Relaxed structures from a DFT study of interstitial F at the coincidence interface of C54 TiSi2(001) with Ti-terminated TiN(111)

They can include metastable forms and reference structures, such as a clean host or a free molecule. Learned potentials proposed many of the starting structures, and made any amorphous part.

A periodic cell (FN57Si84Ti118), relaxed in r2SCAN with the first 59 atoms held:
260
Lattice="11.873 4.1324 0 2.3153 12.3972 0 -0.4881 -0.3071 22.7451" pbc="T T T"
N 1.489 0.721 18.71
N 5.993 2.881 18.668
N 3.136 3.07 18.7
N 7.623 5.269 18.695
N 4.684 5.479 18.718
N 9.222 7.666 18.739
N 3.45 8.088 18.72
N 10.833 10.036 18.676
N 7.937 10.29 18.726
N 2.166 10.709 18.737
N 12.441 12.46 18.709
N 9.554 12.662 18.678
N 6.671 12.865 18.701
N 11.152 15.067 18.676
N 10.489 5.062 18.759
N 1.853 5.725 18.753
N 12.097 7.457 18.769
N 6.315 7.886 18.763
N 5.061 10.464 18.775
Ti 6.109 4.567 19.762
Ti 10.93 11.698 19.77
Ti 0.026 -0.016 19.913
Ti 4.564 2.109 19.883
Ti 1.655 2.391 19.912
Ti 8.968 4.285 19.94
Ti 7.717 6.919 19.888
Ti 4.81 7.104 19.927
Ti 12.232 9.164 19.925
Ti 9.324 9.356 19.869
Ti 3.497 9.743 19.923
Ti 8.077 11.992 19.931
Ti 5.141 12.143 19.874
Ti 12.467 14.15 19.894
Ti 9.672 14.332 19.906
Ti 3.227 4.673 19.955
Ti 10.572 6.721 20.025
Ti 1.941 7.447 19.95
Ti 6.492 9.552 20.028
Si 1.203 1.204 22.134
Si 3.486 2.709 22.093
Si 8.522 5.519 22.101
Si 6.182 6.657 22.086
Si 1.659 9.376 22.079
Si 10.833 9.557 22.088
Si 8.543 10.79 22.101
Si 3.856 11.013 22.117
Si 8.488 13.602 22.071
Si 10.798 15.091 22.109
Si 3.765 5.577 22.229
Si 1.316 6.602 22.236
Ti 6.071 3.892 22.257
Ti 1.279 3.96 22.319
Ti 10.782 3.991 22.339
Ti 3.899 8.213 22.34
Ti 8.494 8.15 22.325
Ti 6.212 12.269 22.303
Ti 10.915 12.4 22.256
Si 10.831 6.714 22.496
Si 6.184 9.599 22.482
Ti 5.413 2.252 1.518
Ti 12.548 14.642 1.529
Si 7.852 3.649 1.585
Si 3.071 3.663 1.628
Si 5.36 4.998 1.603
Ti 7.796 6.375 1.613
Si 3.026 9.099 1.642
Ti 10.175 10.509 1.592
Si 3.057 11.881 1.627
Si 7.84 11.861 1.641
Si 12.603 11.906 1.597
Si 5.343 13.263 1.589
Si 10.105 13.253 1.571
Ti 0.701 2.216 1.714
Si 10.123 5.015 1.684
Ti 3.041 6.379 1.686
Si 5.473 7.762 1.708
Si 10.163 7.762 1.717
Si 7.797 9.106 1.709
Si 12.494 9.113 1.678
Ti 5.386 10.53 1.7
Si 5.467 3.625 3.733
Si 10.205 11.923 3.719
Si 7.71 13.27 3.712
Si 12.478 13.268 3.738
Ti 10.131 14.643 3.736
Si 0.636 0.82 3.807
Ti 3.047 2.244 3.751
Si 0.711 3.64 3.786
Si 10.23 3.619 3.761
Si 3.016 4.978 3.791
Si 7.751 4.963 3.768
Ti 5.416 6.351 3.8
Ti 10.17 6.364 3.821
Si 7.819 7.741 3.803
Si 3.07 7.767 3.803
Si 5.381 9.114 3.808
Si 10.146 9.142 3.767
Ti 3.023 10.507 3.798
Ti 7.787 10.517 3.787
Ti 12.543 10.531 3.767
Si 5.43 11.933 3.785
Ti 8.961 12.586 5.822
Si 4.298 1.587 5.867
Si 1.821 2.869 5.905
Si 6.586 2.924 5.892
Ti 4.232 4.296 5.918
Ti 8.997 4.306 5.913
Si 1.875 5.699 5.89
Si 6.656 5.671 5.929
Si 11.409 5.685 5.948
Si 8.93 7.023 5.936
Si 4.185 7.055 5.931
Ti 6.592 8.412 5.921
Ti 11.344 8.436 5.871
Ti 1.835 8.463 5.909
Si 4.235 9.826 5.937
Si 8.993 9.775 5.863
Si 6.555 11.179 5.884
Si 11.309 11.222 5.864
Ti 4.199 12.566 5.911
Si 11.372 13.991 5.887
Si 13.663 15.332 5.96
Si 11.337 9.847 7.938
Si 9.028 11.153 7.876
Ti 1.876 4.273 7.994
Si 1.795 7.047 8.011
Si 11.289 7.089 8.006
Si 6.654 9.841 8
Si 4.27 11.206 8.024
Ti 6.582 12.585 7.978
Si 9.01 13.921 7.959
Si 11.253 15.328 8.049
Si 1.895 1.554 8.077
Si 4.188 2.882 8.074
Ti 6.579 4.302 8.126
Ti 11.393 4.312 8.144
Si 4.249 5.716 8.064
Si 9.037 5.689 8.077
Si 6.52 7.007 8.074
Ti 4.236 8.443 8.082
Ti 8.956 8.435 8.071
Si 1.781 9.827 8.065
Ti 11.356 12.583 8.073
Si 7.995 11.811 9.845
Si 12.382 9.043 9.912
Ti 0.541 2.314 10.129
Ti 5.619 2.275 10.072
Ti 2.784 6.119 10.09
Ti 10.186 10.5 10.088
Ti 5.521 10.563 10.125
Si 2.99 10.761 10.07
Ti 7.797 6.267 10.156
Si 5.816 7.941 10.245
Ti 12.369 14.741 10.157
Si 2.959 3.418 10.339
Si 7.797 3.641 10.319
Si 5.083 5.014 10.337
Si 10.163 5.039 10.336
Si 10.091 7.876 10.331
Si 10.137 13.106 10.339
Si 7.902 9.213 10.378
Si 12.505 11.957 10.36
Si 3.474 8.425 10.54
Si 6.126 13.047 10.476
F 1.341 0.814 11.36
Ti 12.177 9.125 12.386
Ti 8.094 11.965 12.377
Ti -0.141 -0.052 12.454
Ti 4.467 2.158 12.53
Ti 8.981 4.325 12.519
Ti 6.192 4.523 12.547
Ti 3.295 4.783 12.531
Ti 10.558 6.673 12.503
Ti 4.84 7.11 12.476
Ti 2.002 7.398 12.528
Ti 9.711 14.386 12.485
Ti 1.648 2.446 12.604
Ti 7.713 6.98 12.647
Ti 9.342 9.317 12.58
Ti 6.445 9.512 12.555
Ti 3.572 9.818 12.584
Ti 10.956 11.744 12.552
Ti 5.186 12.132 12.601
Ti 12.571 14.083 12.66
N 2.987 1.419 13.724
N 0.108 1.637 13.693
N 4.63 3.829 13.713
N 1.729 4.088 13.68
N 6.223 6.211 13.722
N 3.349 6.437 13.732
N 10.731 8.374 13.705
N 4.953 8.807 13.725
N 2.101 9.035 13.742
N 12.348 10.776 13.684
N 9.443 11.005 13.694
N 6.589 11.211 13.698
N 3.651 11.477 13.72
N 11.051 13.394 13.741
N 8.186 13.604 13.682
N 7.513 3.597 13.755
N 9.097 5.999 13.751
N 7.833 8.629 13.768
N 12.67 15.779 13.759
Ti 1.476 0.705 14.942
Ti 5.985 2.88 14.916
Ti 4.738 5.493 14.939
Ti 1.836 5.69 14.916
Ti 12.098 7.465 14.928
Ti 10.847 10.056 14.912
Ti 7.938 10.285 14.935
Ti 9.561 12.664 14.91
Ti 6.678 12.882 14.93
Ti 3.109 3.099 14.953
Ti 10.48 5.06 14.953
Ti 7.607 5.272 14.959
Ti 9.223 7.681 14.972
Ti 6.331 7.883 14.977
Ti 3.457 8.103 14.96
Ti 5.065 10.487 14.953
Ti 2.207 10.707 14.97
Ti 12.461 12.445 14.958
Ti 11.181 15.059 14.959
N -0.012 -0.009 16.235
N 4.488 2.148 16.203
N 1.602 2.381 16.22
N 8.993 4.338 16.227
N 6.1 4.546 16.209
N 3.216 4.771 16.213
N 10.61 6.721 16.226
N 7.725 6.945 16.236
N 4.833 7.156 16.234
N 1.96 7.374 16.223
N 12.217 9.116 16.212
N 9.335 9.33 16.221
N 6.449 9.546 16.237
N 3.574 9.764 16.242
N 10.943 11.72 16.199
N 8.057 11.942 16.207
N 5.184 12.157 16.218
N 12.566 14.118 16.229
N 9.674 14.325 16.203
Ti 2.982 1.427 17.489
Ti 0.115 1.66 17.524
Ti 7.491 3.608 17.467
Ti 4.591 3.823 17.468
Ti 1.722 4.046 17.514
Ti 9.106 5.998 17.517
Ti 6.209 6.22 17.49
Ti 3.338 6.424 17.508
Ti 10.728 8.384 17.504
Ti 7.82 8.603 17.529
Ti 4.952 8.832 17.533
Ti 2.058 9.046 17.505
Ti 12.334 10.778 17.475
Ti 9.441 10.983 17.462
Ti 6.563 11.206 17.512
Ti 3.683 11.438 17.499
Ti 11.06 13.392 17.474
Ti 8.185 13.604 17.472
Ti 12.685 15.79 17.515

A periodic cell (FN57Si84Ti118), relaxed in r2SCAN with the first 59 atoms held:
260
Lattice="11.873 4.1324 0 2.3153 12.3972 0 -0.4881 -0.3071 22.7451" pbc="T T T"
N 1.489 0.721 18.71
N 5.993 2.881 18.668
N 3.136 3.07 18.7
N 7.623 5.269 18.695
N 4.684 5.479 18.718
N 9.222 7.666 18.739
N 3.45 8.088 18.72
N 10.833 10.036 18.676
N 7.937 10.29 18.726
N 2.166 10.709 18.737
N 12.441 12.46 18.709
N 9.554 12.662 18.678
N 6.671 12.865 18.701
N 11.152 15.067 18.676
N 10.489 5.062 18.759
N 1.853 5.725 18.753
N 12.097 7.457 18.769
N 6.315 7.886 18.763
N 5.061 10.464 18.775
Ti 6.109 4.567 19.762
Ti 10.93 11.698 19.77
Ti 0.026 -0.016 19.913
Ti 4.564 2.109 19.883
Ti 1.655 2.391 19.912
Ti 8.968 4.285 19.94
Ti 7.717 6.919 19.888
Ti 4.81 7.104 19.927
Ti 12.232 9.164 19.925
Ti 9.324 9.356 19.869
Ti 3.497 9.743 19.923
Ti 8.077 11.992 19.931
Ti 5.141 12.143 19.874
Ti 12.467 14.15 19.894
Ti 9.672 14.332 19.906
Ti 3.227 4.673 19.955
Ti 10.572 6.721 20.025
Ti 1.941 7.447 19.95
Ti 6.492 9.552 20.028
Si 1.203 1.204 22.134
Si 3.486 2.709 22.093
Si 8.522 5.519 22.101
Si 6.182 6.657 22.086
Si 1.659 9.376 22.079
Si 10.833 9.557 22.088
Si 8.543 10.79 22.101
Si 3.856 11.013 22.117
Si 8.488 13.602 22.071
Si 10.798 15.091 22.109
Si 3.765 5.577 22.229
Si 1.316 6.602 22.236
Ti 6.071 3.892 22.257
Ti 1.279 3.96 22.319
Ti 10.782 3.991 22.339
Ti 3.899 8.213 22.34
Ti 8.494 8.15 22.325
Ti 6.212 12.269 22.303
Ti 10.915 12.4 22.256
Si 10.831 6.714 22.496
Si 6.184 9.599 22.482
Ti 5.427 2.265 1.518
Ti 12.562 14.653 1.523
Si 3.086 3.677 1.622
Si 7.866 3.666 1.584
Si 5.375 5.01 1.601
Ti 7.811 6.39 1.613
Si 3.039 9.11 1.637
Ti 10.189 10.524 1.59
Si 3.07 11.896 1.62
Si 7.853 11.873 1.64
Si 12.615 11.917 1.592
Si 5.358 13.274 1.591
Si 10.12 13.269 1.571
Ti 0.716 2.232 1.712
Si 10.135 5.034 1.678
Ti 3.056 6.391 1.68
Si 5.488 7.773 1.699
Si 10.178 7.784 1.714
Si 7.813 9.125 1.712
Si 12.506 9.129 1.677
Ti 5.399 10.545 1.702
Ti 3.079 2.262 3.741
Si 5.5 3.642 3.728
Si 10.264 3.638 3.742
Si 10.231 11.94 3.713
Si 7.744 13.285 3.707
Si 12.513 13.286 3.729
Ti 10.165 14.661 3.733
Si 0.679 0.834 3.808
Si 0.744 3.657 3.782
Si 3.051 4.995 3.783
Si 7.781 4.983 3.77
Ti 5.453 6.366 3.79
Ti 10.208 6.382 3.809
Si 3.105 7.783 3.788
Si 7.849 7.759 3.801
Si 5.417 9.127 3.807
Si 10.169 9.164 3.769
Ti 3.057 10.522 3.781
Ti 7.816 10.536 3.793
Ti 12.574 10.549 3.764
Si 5.46 11.948 3.795
Si 4.344 1.613 5.846
Si 11.343 11.254 5.845
Ti 8.991 12.597 5.822
Si 1.871 2.916 5.894
Si 6.629 2.951 5.889
Ti 4.282 4.335 5.907
Ti 9.04 4.319 5.898
Si 1.916 5.722 5.885
Si 11.45 5.709 5.925
Si 4.232 7.077 5.901
Si 8.979 7.057 5.918
Ti 6.632 8.438 5.93
Ti 1.875 8.49 5.889
Ti 11.38 8.457 5.861
Si 9.028 9.813 5.888
Si 4.287 9.853 5.92
Si 6.583 11.199 5.896
Ti 4.246 12.604 5.938
Si 11.409 14.004 5.883
Si 13.695 15.366 5.914
Si 6.69 5.72 5.954
Si 11.343 9.893 7.898
Si 9.013 11.208 7.926
Si 9.072 13.947 7.936
Si 4.276 2.909 8.017
Ti 1.932 4.319 7.994
Si 9.088 5.696 7.998
Si 1.833 7.067 7.988
Si 11.37 7.121 7.981
Si 1.935 9.9 8.034
Si 6.668 9.854 8.039
Ti 6.598 12.639 7.971
Si 1.973 1.618 8.104
Ti 6.638 4.312 8.115
Ti 11.45 4.339 8.12
Si 4.344 5.763 8.056
Si 6.602 7.042 8.104
Ti 4.231 8.457 8.054
Ti 8.998 8.453 8.086
Si 4.214 11.191 8.062
Ti 11.391 12.603 8.055
Si 11.316 15.337 8.069
Si 12.416 9.224 9.865
Si 7.917 11.937 9.898
Ti 5.674 2.172 10.067
Ti 0.516 2.256 10.102
Ti 2.987 6.384 10.129
Ti 8.085 6.356 10.11
Ti 10.186 10.537 10.085
Ti 5.583 10.717 10.11
Si 4.632 4.43 10.196
Si 2.723 9.033 10.172
Ti 12.562 14.749 10.155
Si 7.884 3.627 10.29
Si 10.21 7.982 10.341
Si 7.818 9.201 10.337
Si 3.325 11.922 10.322
Si 10.195 13.124 10.341
Si 5.649 13.374 10.325
Si 10.268 4.93 10.38
Si 12.451 11.927 10.377
Si 2.404 3.726 10.528
Si 4.961 8.328 10.466
F 6.4 6.24 11.267
Ti 12.188 9.082 12.369
Ti 8.082 11.934 12.389
Ti 4.453 2.172 12.501
Ti 8.998 4.325 12.532
Ti 6.16 4.524 12.466
Ti 10.562 6.666 12.497
Ti 6.411 9.521 12.527
Ti 3.568 9.841 12.463
Ti 5.131 12.156 12.532
Ti 9.697 14.379 12.484
Ti -0.086 0.014 12.564
Ti 1.62 2.382 12.587
Ti 3.262 4.802 12.605
Ti 4.828 7.118 12.613
Ti 1.978 7.41 12.561
Ti 9.335 9.3 12.56
Ti 10.949 11.734 12.56
Ti 7.703 6.962 12.681
Ti 12.561 14.08 12.666
N 2.987 1.42 13.727
N 0.101 1.658 13.737
N 7.488 3.606 13.73
N 4.628 3.821 13.706
N 1.716 4.056 13.716
N 10.722 8.369 13.704
N 4.934 8.815 13.734
N 2.107 9.051 13.732
N 12.341 10.762 13.683
N 9.434 10.989 13.69
N 6.56 11.213 13.672
N 3.656 11.453 13.733
N 11.037 13.393 13.735
N 8.17 13.603 13.661
N 9.091 6 13.76
N 6.213 6.192 13.78
N 3.327 6.45 13.772
N 7.828 8.62 13.764
N 12.664 15.772 13.761
Ti 5.973 2.873 14.903
Ti 1.83 5.699 14.94
Ti 12.091 7.452 14.934
Ti 10.842 10.056 14.908
Ti 7.933 10.278 14.929
Ti 5.058 10.486 14.932
Ti 9.554 12.661 14.906
Ti 6.677 12.872 14.905
Ti 1.488 0.704 14.953
Ti 3.104 3.083 14.952
Ti 10.472 5.054 14.965
Ti 7.598 5.261 14.968
Ti 4.722 5.483 14.972
Ti 9.221 7.676 14.976
Ti 6.334 7.89 14.992
Ti 3.439 8.109 14.97
Ti 2.194 10.704 14.966
Ti 12.448 12.448 14.955
Ti 11.169 15.051 14.961
N -0.012 -0.012 16.238
N 4.486 2.143 16.197
N 1.6 2.377 16.226
N 8.989 4.333 16.23
N 6.097 4.538 16.212
N 3.208 4.762 16.222
N 10.606 6.721 16.235
N 7.723 6.941 16.241
N 4.826 7.16 16.242
N 1.951 7.373 16.23
N 12.208 9.113 16.217
N 9.328 9.33 16.215
N 6.443 9.551 16.235
N 3.572 9.77 16.24
N 10.934 11.716 16.199
N 8.051 11.938 16.2
N 5.184 12.153 16.214
N 12.561 14.12 16.227
N 9.668 14.324 16.197
Ti 2.983 1.427 17.488
Ti 0.113 1.659 17.529
Ti 7.488 3.606 17.466
Ti 4.592 3.822 17.472
Ti 1.722 4.045 17.516
Ti 9.103 5.999 17.521
Ti 6.207 6.22 17.492
Ti 3.336 6.424 17.517
Ti 10.724 8.386 17.51
Ti 7.818 8.603 17.528
Ti 4.951 8.831 17.538
Ti 2.054 9.044 17.505
Ti 12.33 10.779 17.477
Ti 9.437 10.983 17.46
Ti 6.561 11.205 17.509
Ti 3.682 11.436 17.501
Ti 11.057 13.392 17.472
Ti 8.183 13.602 17.468
Ti 12.682 15.789 17.519

A periodic cell (FN57Si84Ti118), relaxed in r2SCAN with the first 59 atoms held:
260
Lattice="11.873 4.1324 0 2.3153 12.3972 0 -0.4881 -0.3071 22.7451" pbc="T T T"
N 1.489 0.721 18.71
N 5.993 2.881 18.668
N 3.136 3.07 18.7
N 7.623 5.269 18.695
N 4.684 5.479 18.718
N 9.222 7.666 18.739
N 3.45 8.088 18.72
N 10.833 10.036 18.676
N 7.937 10.29 18.726
N 2.166 10.709 18.737
N 12.441 12.46 18.709
N 9.554 12.662 18.678
N 6.671 12.865 18.701
N 11.152 15.067 18.676
N 10.489 5.062 18.759
N 1.853 5.725 18.753
N 12.097 7.457 18.769
N 6.315 7.886 18.763
N 5.061 10.464 18.775
Ti 6.109 4.567 19.762
Ti 10.93 11.698 19.77
Ti 0.026 -0.016 19.913
Ti 4.564 2.109 19.883
Ti 1.655 2.391 19.912
Ti 8.968 4.285 19.94
Ti 7.717 6.919 19.888
Ti 4.81 7.104 19.927
Ti 12.232 9.164 19.925
Ti 9.324 9.356 19.869
Ti 3.497 9.743 19.923
Ti 8.077 11.992 19.931
Ti 5.141 12.143 19.874
Ti 12.467 14.15 19.894
Ti 9.672 14.332 19.906
Ti 3.227 4.673 19.955
Ti 10.572 6.721 20.025
Ti 1.941 7.447 19.95
Ti 6.492 9.552 20.028
Si 1.203 1.204 22.134
Si 3.486 2.709 22.093
Si 8.522 5.519 22.101
Si 6.182 6.657 22.086
Si 1.659 9.376 22.079
Si 10.833 9.557 22.088
Si 8.543 10.79 22.101
Si 3.856 11.013 22.117
Si 8.488 13.602 22.071
Si 10.798 15.091 22.109
Si 3.765 5.577 22.229
Si 1.316 6.602 22.236
Ti 6.071 3.892 22.257
Ti 1.279 3.96 22.319
Ti 10.782 3.991 22.339
Ti 3.899 8.213 22.34
Ti 8.494 8.15 22.325
Ti 6.212 12.269 22.303
Ti 10.915 12.4 22.256
Si 10.831 6.714 22.496
Si 6.184 9.599 22.482
Ti 5.425 2.267 1.52
Ti 12.561 14.663 1.528
Si 3.083 3.678 1.626
Si 7.865 3.668 1.587
Si 5.371 5.01 1.601
Ti 7.808 6.391 1.617
Si 3.039 9.117 1.635
Ti 10.186 10.527 1.595
Si 3.069 11.904 1.621
Si 7.848 11.878 1.644
Si 12.612 11.924 1.592
Si 5.354 13.279 1.594
Si 10.117 13.275 1.571
Ti 0.713 2.237 1.716
Si 10.134 5.039 1.688
Ti 3.052 6.394 1.678
Si 5.484 7.778 1.7
Si 10.176 7.783 1.721
Si 7.811 9.125 1.711
Si 12.503 9.13 1.677
Ti 5.397 10.55 1.698
Si 5.492 3.644 3.73
Si 10.209 11.951 3.716
Si 7.733 13.29 3.718
Si 12.491 13.297 3.729
Ti 10.148 14.669 3.74
Si 0.662 0.841 3.814
Ti 3.066 2.269 3.754
Si 10.246 3.648 3.766
Si 0.727 3.662 3.793
Si 3.036 5.004 3.782
Si 7.776 4.985 3.781
Ti 5.444 6.37 3.788
Ti 10.192 6.388 3.83
Si 3.088 7.788 3.781
Si 7.846 7.765 3.807
Si 5.405 9.137 3.798
Si 10.158 9.166 3.78
Ti 3.037 10.532 3.78
Ti 7.806 10.537 3.791
Ti 12.56 10.555 3.756
Si 5.448 11.953 3.789
Si 11.333 11.277 5.83
Ti 8.984 12.62 5.844
Si 4.329 1.621 5.857
Si 1.851 2.924 5.913
Si 6.613 2.966 5.907
Ti 4.263 4.337 5.897
Ti 9.026 4.344 5.935
Si 1.897 5.732 5.883
Si 6.685 5.713 5.942
Si 11.453 5.706 5.946
Si 4.214 7.086 5.885
Ti 6.619 8.448 5.913
Ti 1.86 8.509 5.878
Ti 11.367 8.467 5.883
Si 9.02 9.837 5.896
Si 4.267 9.868 5.9
Si 6.576 11.204 5.886
Ti 4.235 12.605 5.929
Si 11.4 14.035 5.889
Si 13.684 15.37 5.946
Si 8.954 7.061 5.953
Si 11.354 9.964 7.899
Si 4.242 2.951 8.048
Ti 1.905 4.33 8.015
Si 4.287 5.754 8.015
Si 1.792 7.104 7.96
Si 11.327 7.09 8.012
Ti 4.242 8.471 8.003
Si 6.664 9.867 8.002
Si 8.985 11.221 7.95
Ti 6.592 12.625 7.96
Ti 11.352 12.627 8.04
Si 9.041 13.977 7.985
Si 1.96 1.583 8.098
Si 9.049 5.732 8.112
Si 6.566 7.088 8.088
Ti 8.995 8.476 8.095
Si 1.92 9.87 8.071
Si 4.215 11.19 8.057
Si 11.298 15.341 8.094
Ti 6.612 4.341 8.153
Ti 11.43 4.349 8.164
Si 12.138 8.879 9.819
Si 7.842 11.94 9.924
Ti 2.95 6.39 10.003
Ti 0.599 2.267 10.142
Ti 5.577 2.268 10.089
Ti 10.194 10.519 10.102
Ti 5.517 10.579 10.114
Ti 7.741 6.276 10.177
Si 5.482 7.942 10.198
Si 3.034 8.993 10.191
Ti 12.628 14.839 10.173
Si 3.059 3.373 10.296
Si 7.864 3.587 10.328
Si 7.824 9.2 10.349
Si 3.321 11.843 10.347
Si 12.44 12.186 10.341
Si 10.1 13.138 10.335
Si 5.625 13.278 10.302
Si 10.167 5.102 10.368
Si 5.146 5.181 10.35
Si 9.966 7.846 10.415
F 1.867 5.71 11.557
Ti 12.052 9.039 12.406
Ti 8.087 11.928 12.403
Ti 4.456 2.129 12.528
Ti 8.994 4.324 12.532
Ti 6.205 4.508 12.545
Ti 3.367 4.724 12.492
Ti 10.573 6.657 12.535
Ti 4.868 7.083 12.49
Ti 1.969 7.509 12.494
Ti 6.425 9.495 12.517
Ti 3.564 9.862 12.486
Ti 5.138 12.133 12.532
Ti 9.693 14.374 12.501
Ti -0.087 0.025 12.558
Ti 1.645 2.38 12.587
Ti 9.317 9.309 12.589
Ti 10.952 11.73 12.551
Ti 7.737 6.959 12.673
Ti 12.547 14.096 12.664
N 2.99 1.404 13.732
N 4.643 3.798 13.716
N 1.724 4.059 13.659
N 6.226 6.195 13.734
N 3.335 6.435 13.679
N 10.7 8.358 13.745
N 4.933 8.802 13.688
N 2.101 9.072 13.738
N 12.341 10.761 13.669
N 9.435 10.997 13.705
N 6.564 11.199 13.674
N 3.653 11.459 13.742
N 11.039 13.39 13.739
N 8.178 13.591 13.682
N 0.116 1.657 13.751
N 7.515 3.592 13.765
N 9.101 5.989 13.775
N 7.818 8.62 13.771
N 12.67 15.779 13.773
Ti 5.978 2.87 14.918
Ti 3.109 3.085 14.948
Ti 4.729 5.481 14.931
Ti 1.837 5.694 14.884
Ti 3.448 8.1 14.933
Ti 10.835 10.056 14.929
Ti 7.93 10.273 14.938
Ti 5.062 10.478 14.929
Ti 9.557 12.66 14.916
Ti 6.675 12.864 14.913
Ti 1.491 0.699 14.956
Ti 10.479 5.055 14.975
Ti 7.6 5.266 14.97
Ti 12.096 7.445 14.951
Ti 9.223 7.68 14.986
Ti 6.322 7.88 14.969
Ti 2.197 10.7 14.966
Ti 12.45 12.443 14.953
Ti 11.173 15.052 14.972
N -0.008 -0.012 16.246
N 4.485 2.139 16.201
N 1.606 2.378 16.225
N 8.99 4.334 16.235
N 6.095 4.542 16.21
N 3.213 4.765 16.201
N 10.608 6.72 16.243
N 7.715 6.94 16.242
N 4.825 7.154 16.221
N 1.958 7.369 16.207
N 12.22 9.116 16.207
N 9.326 9.329 16.227
N 6.441 9.543 16.233
N 3.575 9.76 16.233
N 10.941 11.716 16.202
N 8.053 11.936 16.206
N 5.186 12.146 16.218
N 12.566 14.115 16.232
N 9.673 14.32 16.209
Ti 2.983 1.427 17.488
Ti 0.116 1.662 17.53
Ti 7.489 3.605 17.469
Ti 4.59 3.824 17.468
Ti 1.724 4.049 17.511
Ti 9.104 5.996 17.525
Ti 6.201 6.218 17.488
Ti 3.337 6.423 17.498
Ti 10.726 8.386 17.51
Ti 7.815 8.601 17.529
Ti 4.95 8.828 17.53
Ti 2.059 9.041 17.5
Ti 12.338 10.777 17.471
Ti 9.439 10.982 17.462
Ti 6.56 11.203 17.512
Ti 3.684 11.434 17.501
Ti 11.062 13.388 17.474
Ti 8.184 13.601 17.473
Ti 12.685 15.788 17.522
